Relaxed structures: amorphous Bi42Nb30Ti28 oxide

A learned potential made each cell by melting and quenching, and DFT then relaxed it at 0 K.

A cell of the glass, with its volume free (Bi14Nb10O66Ti10), relaxed in r2SCAN+rVV10:
100
Lattice="11.3105 0 0 0 11.3105 0 0 0 11.3105" pbc="T T T"
O 0.007 3.17 0.027
O 2.565 4.309 0.136
O 1.413 8.631 0.344
O 9.343 7.185 0.357
Ti 8.398 8.874 0.361
O 10.247 9.537 0.448
O 0.351 5.932 0.583
Ti 5.81 6.466 0.582
O 4.995 0.057 0.81
O 8.859 1.834 0.838
Nb 11.219 7.653 1.021
O 6.358 2.351 1.081
O 7.379 10.286 1.163
Nb 1.122 4.078 1.333
O 6.378 4.898 1.253
O 6.758 7.864 1.335
Ti 7.718 3.667 1.447
O 4.156 8.98 1.369
O 4.209 6.29 1.525
O -0.001 0.952 1.632
Nb 5.728 9.779 2.021
O 1.902 2.557 2.16
Bi 4.55 1.687 2.302
Ti 9.72 1.523 2.472
O 8.543 5.242 2.471
O 2.779 0.122 2.737
O 10.822 3.863 2.667
O 1.907 5.24 2.766
O 0.379 7.804 2.77
O 9.093 8.498 2.853
O 9.086 11.291 3.014
Ti 1.29 1.087 3.178
O 8.398 2.796 3.189
Bi 2.233 9.306 3.229
O 5.69 0.08 3.26
Nb 3.673 5.797 3.276
O 0.424 10.548 3.416
Bi 7.374 7.11 3.593
Ti 9.438 4.376 3.717
O 5.929 8.895 3.696
O 5.518 5.663 3.921
Nb 9.997 9.686 3.943
O 10.806 1.642 4.218
O 3.171 7.273 4.199
O 5.683 2.492 4.271
Bi 7.156 0.925 4.677
O 2.074 1.784 4.749
O 3.484 4.261 4.686
O 10.015 5.84 4.822
Bi 0.804 6.532 4.955
O 7.816 4.846 5.126
O 11.113 8.7 5.196
O 8.808 10.173 5.284
O 2.368 9.659 5.451
Bi 5.637 4.208 5.568
Ti 2.407 3.164 5.785
O 8.091 7.576 5.758
O 1.179 4.585 5.986
Ti 10.793 1.604 6.056
Bi 4.62 9.5 6.181
O 5.931 11.255 6.218
O 9.9 3.411 6.309
O 0.214 11.236 6.427
Nb 8.749 5.886 6.467
Nb 0.906 9.557 6.767
O 9.19 1.122 6.915
O 6.671 2.272 6.941
O 1.402 7.432 6.899
O 3.813 2.708 6.998
O 0.881 2.432 7.081
Bi 8.462 9.307 7.3
O 10.429 5.833 7.417
Nb 4.921 1.218 7.518
Ti 0.079 4.083 7.541
O 3.775 11.052 7.453
Nb 8.402 2.701 7.729
O 7.942 4.616 7.744
O 10.465 8.906 7.692
O 5.189 6.063 7.804
O 5.688 8.87 8.009
O 8.034 7.102 8.115
O 1.529 9.419 8.556
O 1.227 4.907 8.761
Nb 6.151 7.2 8.765
Bi 0.533 7.28 8.796
O 10.124 3.413 8.86
O 5.278 1.31 9.274
O 8.04 2.169 9.455
Bi 3.18 5.016 9.561
O 2.544 7.025 9.737
Bi 9 5.751 10.002
O 10.289 0.777 10.085
O 7.835 8.98 10.071
O 6.931 6.069 10.299
O 4.98 7.427 10.39
Ti 9.841 2.486 10.538
Bi 3.322 8.881 10.545
Bi 6.785 0.758 10.998
Bi 0.353 11.042 11.202
O 8.692 4.072 11.255

A cell of the glass, with its volume free (Bi14Nb10O64Ti9), relaxed in r2SCAN+rVV10:
97
Lattice="11.2955 0 0 0 11.2955 0 0 0 11.2955" pbc="T T T"
Nb 9.806 4.97 0.254
O 5.871 2.426 0.514
O 9.161 10.166 0.456
O 0.45 0.784 0.62
O 2.887 2.197 0.699
O 2.306 5.253 0.665
O 5.253 5.91 0.702
O 0.002 3.47 0.839
O 8.06 4.279 0.794
O 9.006 1.701 0.953
O 2.819 10.433 0.958
O 7.101 7.751 1.099
O 3.116 7.751 1.161
O 0.491 8.502 1.437
Ti 1.956 0.724 1.617
Ti 1.663 3.742 1.72
Ti 3.814 6.017 1.838
Nb 4.606 2.453 1.88
Nb 8.849 11.217 1.923
O 10.127 5.614 2.033
Nb 7.629 2.942 2.09
Nb 1.956 9.097 2.189
O 3.632 4.066 2.273
O 4.247 0.862 2.711
O 7.273 1.025 2.658
O 7.717 9.89 2.779
O 1.592 2.112 2.9
O 5.998 3.385 2.947
Ti 7.584 7.989 2.896
O 1.534 10.794 3.04
O 1.256 4.812 3.092
O 7.667 5.993 3.09
O 10.15 11.233 3.171
O 8.682 3.545 3.417
O 4.256 6.438 3.444
Nb 9.454 5.865 3.831
O 9.275 7.753 3.764
O 2.276 8.306 3.944
Bi 6.1 11.037 4.063
O 6.356 8.049 4.17
Bi 5.983 5.905 4.673
O 11.231 6.634 4.837
Bi 1.794 1.165 4.936
O 10.471 4.335 4.911
Ti 1.011 4.664 4.865
O 5.575 1.55 5.13
Bi 10.01 10.328 5.242
Nb 1.366 7.673 5.443
O 7.872 11.231 5.393
O 1.611 3.155 5.54
O 8.312 5.454 5.558
O 2.264 5.835 5.585
O 11.087 0.864 5.751
Bi 8.972 3.101 5.83
O 4.897 4.111 6.121
O 0.588 9.229 6.081
Nb 5.123 2.405 6.708
O 5.785 6.876 6.861
O 5.738 10.133 6.854
O 3.45 1.568 6.986
O 2.378 7.681 7.183
Nb 7.342 10.959 7.292
Bi 3.5 5.797 7.437
O 9.527 11.059 7.43
O 6.834 1.538 7.487
O 10.441 2.78 7.491
O 7.891 8.958 7.476
O 7.842 3.947 7.665
O 10.383 5.446 7.687
Bi 8.315 6.004 7.667
Ti 6.15 8.345 7.845
Bi 2.833 9.811 7.84
Ti 10.888 1.022 7.962
O 1.267 0.378 8.143
O 1.753 4.465 8.247
O 5.033 2.961 8.727
O 4.564 8.767 8.657
Nb 0.005 4.217 8.765
Bi 2.796 1.771 9.094
O 7.432 10.888 9.264
O 3.878 11.269 9.418
Bi 7.183 2.877 9.463
O 0.513 2.411 9.574
O 6.694 7.703 9.601
Bi 9.237 9.9 9.637
O 10.051 0.647 9.694
O 3.46 6.299 9.665
O 2.307 9.123 9.834
O 6.46 4.966 9.89
O 9.622 3.531 10.14
O 0.021 5.423 10.3
Bi 4.409 4.517 10.482
O 8.845 6.356 10.686
Bi 1.702 7.065 10.744
Bi 4.245 9.611 10.704
Ti 10.618 1.928 11.042
Ti 6.979 6.621 11

A cell of the glass, with its volume free (Bi14Nb10O64Ti9), relaxed in r2SCAN+rVV10:
97
Lattice="11.1527 0 0 0 11.1527 0 0 0 11.1527" pbc="T T T"
O 5.063 1.117 0.51
Bi 9.946 8.182 0.493
O 1.291 7.324 0.73
Nb 10.563 2.715 0.8
O 0.185 9.669 0.949
Bi 2.886 1.928 0.977
O 3.928 8.353 1.047
Nb 2.178 9.095 1.209
O 2.372 11.028 1.396
Nb 1.089 5.496 1.519
O 9.968 1.294 1.605
O 9.309 4.265 1.569
O 5.715 6.541 1.579
O 0.866 3.532 1.793
Bi 6.463 11.014 1.843
Bi 6.266 4.285 1.967
O 2.894 5.455 2.007
O 8.543 8.689 2.134
O 4.832 2.773 2.506
O 11.058 5.896 2.921
O 1.956 8.929 3.025
O 4.755 0.085 3.064
O 2.425 1.869 3.136
Bi 4.21 6.845 3.127
O 7.467 1.13 3.271
Ti 9.513 4.821 3.31
Bi 1.245 0.028 3.574
O 7.727 3.873 3.629
O 6.371 9.467 3.558
O 5.463 5.175 3.739
O 8.413 6.328 3.666
Nb 7.948 8.285 3.808
Ti 4.107 1.807 3.868
O 10.011 2.958 3.925
Ti 8.272 2.112 4.437
O 3.048 0.138 4.834
O 9.1 9.195 4.869
Nb 4.986 10.217 4.892
O 6.542 7.446 5.045
O 3.912 8.758 4.991
O 4.166 3.193 5.144
O 5.298 0.988 5.34
Bi 6.96 5.288 5.294
O 0.824 1.441 5.356
O 1.349 4.133 5.541
O 9.791 4.85 5.495
O 3.349 6.051 5.516
Nb 11.033 3.017 5.615
Bi 1.908 8.063 5.624
O 9.277 1.097 5.677
O 0.948 10.096 5.791
O 7.206 2.81 5.896
O 6.135 9.689 6.28
Nb 3.143 4.463 6.368
Ti 5.506 2.434 6.456
Ti 2.185 0.494 6.623
Bi 9.984 10.384 6.551
O 8.476 7.094 6.747
Ti 9.92 6.077 6.88
O 0.225 7.135 6.887
Ti 6.801 8.002 6.917
O 2.786 2.225 7.037
O 5.026 4.177 7.25
O 3.528 10.611 7.309
O 10.568 2.884 7.421
O 5.913 6.633 7.6
O 2.513 8.265 7.722
O 5.942 1.571 7.962
O 2.411 4.851 8.032
O 0.94 0.533 8.051
Bi 8.471 2.133 8.35
O 7.555 9.01 8.348
O 7.718 4.571 8.5
O 9.117 0.059 8.593
O 10.34 5.555 8.588
Bi 1.5 2.652 8.796
Ti 6.025 5.046 8.781
Nb 3.648 9.519 8.919
Bi 1.134 6.93 8.951
O 5.256 10.529 9.422
O 10.879 8.523 9.499
O 4.384 7.93 9.601
O 3.341 1.644 9.67
Nb 7.44 10.208 9.739
Nb 5.219 1.597 9.818
O 5.534 3.452 9.893
Bi 11.121 10.696 10.022
O 7.221 0.951 10.109
O 9.452 3.011 10.234
O 2.306 9.769 10.174
Bi 9.121 5.128 10.271
O 6.238 6.097 10.253
O 8.966 9.922 10.836
O 0.777 1.803 10.889
O 0.18 5.072 11.001
Ti 5.448 7.567 11.122
O 6.604 8.943 11.059

A cell of the glass, with its volume free (Bi14Nb10O66Ti10), relaxed in r2SCAN+rVV10:
100
Lattice="11.241 0 0 0 11.241 0 0 0 11.241" pbc="T T T"
Ti 2.822 10.158 0.232
Nb 0.958 7.715 0.338
Ti 6.47 9.752 0.471
O 2.624 0.72 0.631
Bi 1.616 2.582 0.605
O 0.517 5.83 0.59
O 4.46 2.708 0.736
O 8.148 6.633 0.727
O 5.642 7.987 0.71
Bi 8.513 1.292 0.983
O 1.154 9.557 0.971
Nb 9.802 5.815 1.074
O 4.234 5.493 1.205
O 6.606 0.232 1.29
O 7.345 2.972 1.339
Nb 5.818 4.089 1.302
O 11.04 2.002 1.611
Nb 3.853 7.25 1.636
O 10.402 7.767 1.568
O 7.705 9.054 1.847
O 3.571 9.548 1.934
Ti 6.858 7.271 2.016
Bi 4.354 1.14 2.224
O 2.112 7.23 2.345
O 6.675 5.392 2.409
O 9.722 4.996 2.689
O 10.352 10.415 2.721
Nb 9.471 8.793 2.988
O 1.474 0.401 3.069
Ti 10.892 1 3.092
O 5.128 7.336 3.083
O 5.368 3.09 3.193
O 2.946 2.466 3.338
Bi 1.738 9.404 3.307
O 9.047 1.391 3.454
O 7.974 7.399 3.605
Bi 7.245 0.436 4.188
O 3.341 5.432 4.177
Bi 1.038 4.869 4.284
O 10.476 8.049 4.335
Bi 8.205 5.302 4.421
O 8.305 9.817 4.434
O 3.792 0.222 4.544
O 0.253 2.071 4.54
Ti 4.233 3.722 4.498
Nb 2.058 1.358 4.795
O 3.524 8.592 4.776
Nb 4.357 6.807 5.153
O 5.513 5.064 5.255
O 1.261 10.753 5.326
O 2.358 3.419 5.441
O 10.315 4.799 5.381
O 1.099 6.51 5.628
O 6.025 7.64 5.596
Ti 7.601 8.46 5.621
Ti 4.285 10.075 5.586
O 6.096 10.274 5.762
O 4.73 2.753 6.025
O 8.713 6.991 5.994
O 7.836 1.03 6.121
Bi 9.691 2.759 6.198
O 7.752 3.878 6.253
Nb 10.688 7.112 6.336
O 2.396 1.238 6.714
Ti 6.024 4.074 6.896
O 3.803 6.763 6.882
O 10.921 8.796 7.084
O 3.532 10.066 7.209
O 7.896 9.258 7.263
Bi 1.234 10.587 7.443
Ti 7.244 11.04 7.37
Nb 3.036 2.964 7.496
O 10.918 1.052 7.554
O 4.231 4.374 7.834
O 1.486 3.805 7.867
O 10.469 6.181 7.931
O 6.43 5.632 7.951
O 6.495 2.866 8.337
O 9.896 3.385 8.302
O 5.694 0.07 8.399
O 8.624 0.109 8.483
O 5.208 8.433 8.786
Bi 4.643 6.335 8.887
Ti 4.409 9.957 8.966
O 3.541 2.022 9.078
Bi 9.382 9.294 9.176
Nb 10.191 1.352 9.271
Bi 0.111 4.745 9.263
Bi 7.896 4.285 9.386
O 2.637 10.037 9.639
Bi 5.477 1.756 9.91
O 0.403 2.317 10.121
O 0.06 7.956 10.051
O 10.568 10.964 10.089
O 8.571 2.122 10.163
O 7.627 9.764 10.434
O 6.106 4.45 10.707
O 9.671 4.597 10.88
O 4.787 10.399 10.855
O 2.859 7.795 11.143

A cell of the glass, with its volume free (Bi14Nb10O64Ti9), relaxed in r2SCAN+rVV10:
97
Lattice="11.1179 0 0 0 11.1179 0 0 0 11.1179" pbc="T T T"
O 1.496 9.025 0.21
O 3.442 1.861 0.541
Nb 6.856 4.807 0.528
Nb 5.738 8.53 0.577
O 7.758 8.861 0.606
O 6.233 6.593 0.743
Ti 11.017 8.199 0.742
O 5.497 3.44 0.831
Ti 10.012 5.465 0.836
O 8.045 3.394 1.386
O 3.936 7.889 1.42
O 0.211 1.492 1.528
Nb 3.539 3.671 1.505
O 5.186 10.157 1.462
O 1.671 3.77 1.575
O 9.512 7.043 1.586
Bi 9.308 0.549 1.762
O 6.903 0.873 1.914
O 10.06 9.473 1.881
O 2.293 10.777 1.934
Nb 2.493 8.852 2.141
O 10.245 4.443 2.337
O 3.997 5.262 2.308
O 0.996 7.781 2.34
Nb 8.432 8.426 2.532
Ti 0.318 2.961 2.565
O 7.001 5.169 2.691
O 6.482 8.448 2.704
Ti 6.333 10.61 2.908
O 4.02 2.613 3.161
Nb 8.209 3.574 3.274
O 8.165 10.18 3.38
O 9.625 2.239 3.569
Bi 5.379 6.224 3.579
O 2.907 9.223 3.888
Bi 2.556 0.786 4.069
O 1.218 2.603 4.086
O 6.817 2.668 4.079
O 8.761 7.469 4.097
O 5.401 11.024 4.407
Ti 5.054 2.86 4.764
O 8.779 4.651 4.765
O 0.564 0.23 4.893
O 4.87 4.576 4.887
Bi 10.499 9.608 5.228
Bi 4.486 9.048 5.437
Ti 8.552 6.278 5.542
Bi 10.494 1.899 5.742
O 9.253 0.129 5.785
O 3.578 1.976 5.753
O 6.84 6.806 5.896
O 2.738 7.686 6.142
O 3.068 10.298 6.416
O 9.945 6.883 6.495
Bi 7.177 0.411 6.645
O 5.945 2.375 6.607
Bi 2.165 5.614 6.891
O 0.28 9.51 7.094
Ti 1.989 8.972 7.249
O 8.357 2.178 7.342
O 5.453 4.66 7.491
O 5.374 8.799 7.507
Nb 3.878 1.666 7.641
O 8.103 4.971 7.636
O 2.957 3.583 7.942
O 5.134 0.222 8.019
Nb 6.93 3.58 8.005
O 0.336 4.627 7.995
Bi 6.256 6.823 8.007
O 10.804 1.62 8.142
O 1.186 7.135 8.221
O 3.628 6.091 8.433
O 2.401 1.077 8.476
O 8.28 10.906 8.476
Bi 10.228 6.418 8.567
O 8.1 8.083 8.671
O 2.867 9.031 8.87
Ti 4.674 9.746 9.016
O 4.915 2.565 9.113
Bi 1.004 3.002 9.213
Ti 4.287 4.384 9.161
Nb 9.179 1.668 9.287
O 7.497 2.55 9.638
O 6.146 4.797 9.797
Nb 8.356 9.497 9.813
Bi 2.66 7.166 10.114
O 4.795 7.984 10.088
O 6.333 9.816 10.11
O 10.095 2.949 10.272
O 10.063 8.777 10.318
O 3.926 10.777 10.388
O 9.158 0.275 10.674
O 3.376 4.603 10.712
O 8.579 5.324 10.852
Bi 1.99 0.296 11.041
Bi 5.508 1.264 11.114
O 0.217 6.362 11.058

A cell of the glass, with its volume free (Bi14Nb10O64Ti9), relaxed in r2SCAN+rVV10:
97
Lattice="11.2503 0 0 0 11.2503 0 0 0 11.2503" pbc="T T T"
O 10.949 7.382 0.122
O 8.769 8.988 0.087
O 10.248 11.241 0.095
O 4.906 8.232 0.227
O 6.505 10.546 0.157
O 7.88 1.956 0.295
O 10.505 2.718 0.774
Nb 2.966 8.42 0.776
O 3.777 10.384 1.039
Nb 9.389 1.271 1.204
Bi 3.019 4.77 1.311
O 6.921 4.449 1.364
O 5.34 2.447 1.514
Nb 5.515 9.738 1.483
O 0.827 5.289 1.723
O 10.603 9.179 1.948
Nb 0.009 6.925 2.023
Ti 8.712 9.03 2
O 6.885 8.414 2.085
O 9.249 6.96 2.192
O 1.68 7.943 2.193
O 8.298 10.899 2.228
O 4.081 8.308 2.543
Bi 5.797 6.468 2.641
Ti 6.456 3.338 2.762
O 10.368 1.211 2.92
O 8.131 2.231 2.929
O 2.592 3.117 2.943
Bi 3.884 1.285 3.027
O 5.674 10.754 3.107
Ti 7.195 0.6 3.551
O 2.698 5.743 3.641
O 5.476 4.463 3.722
O 5.786 1.85 3.998
O 11.069 3.936 3.968
O 7.397 6.43 4.028
O 11.045 6.927 3.979
O 8.944 8.867 3.998
Ti 1.697 4.286 4.063
Ti 9.192 7.116 4.184
Nb 9.87 2.58 4.298
Bi 2.858 7.826 4.283
Bi 10.595 10.586 4.594
O 5.074 7.141 4.657
O 1.53 10.124 4.791
O 8.065 0.356 5.05
O 3.209 1.21 5.148
O 8.517 3.446 5.231
O 10.777 1.528 5.538
O 2.175 3.973 5.721
Nb 6.572 7.013 5.875
O 8.599 6.993 5.998
O 3.692 9.279 6.013
Nb 2.62 10.988 6.106
Bi 4.868 3.833 6.191
O 6.54 5.203 6.462
O 6.605 8.917 6.491
O 10.184 10.101 6.625
O 6.356 2.551 7.049
Bi 7.137 0.515 7.136
O 10.623 4.247 7.175
Bi 1.052 2.788 7.269
O 1.399 0.224 7.365
Bi 8.257 3.813 7.36
O 5.227 7.154 7.37
Nb 4.914 9.133 7.513
O 4.166 11.125 7.479
O 0.143 7.065 7.554
O 8.812 1.644 7.737
Bi 9.548 8.209 7.694
O 4.214 4.718 8.119
Bi 10.389 0.188 8.439
Ti 11.084 5.521 8.39
O 9.207 6.11 8.643
O 3.165 2.226 8.685
O 1.503 4.514 8.776
O 3.826 8.471 8.919
O 5.832 10.174 8.943
O 8.38 10.387 8.86
O 10.806 9.307 9.334
O 0.112 2.216 9.367
Ti 3.239 3.855 9.373
Bi 4.114 0.375 9.581
Bi 4.952 6.745 9.6
O 7.054 7.718 9.655
O 5.712 1.77 9.852
O 7.321 4.31 9.934
Ti 7.351 9.516 10.047
O 10.559 4.88 10.259
Ti 0.284 3.397 10.671
O 4.601 4.166 10.741
Bi 8.605 5.969 10.656
Nb 6.315 3.11 11.01
O 2.108 3.498 11.113
O 2.861 6.726 11.22
Nb 10.944 9.32 11.171
O 1.589 9.481 11.19
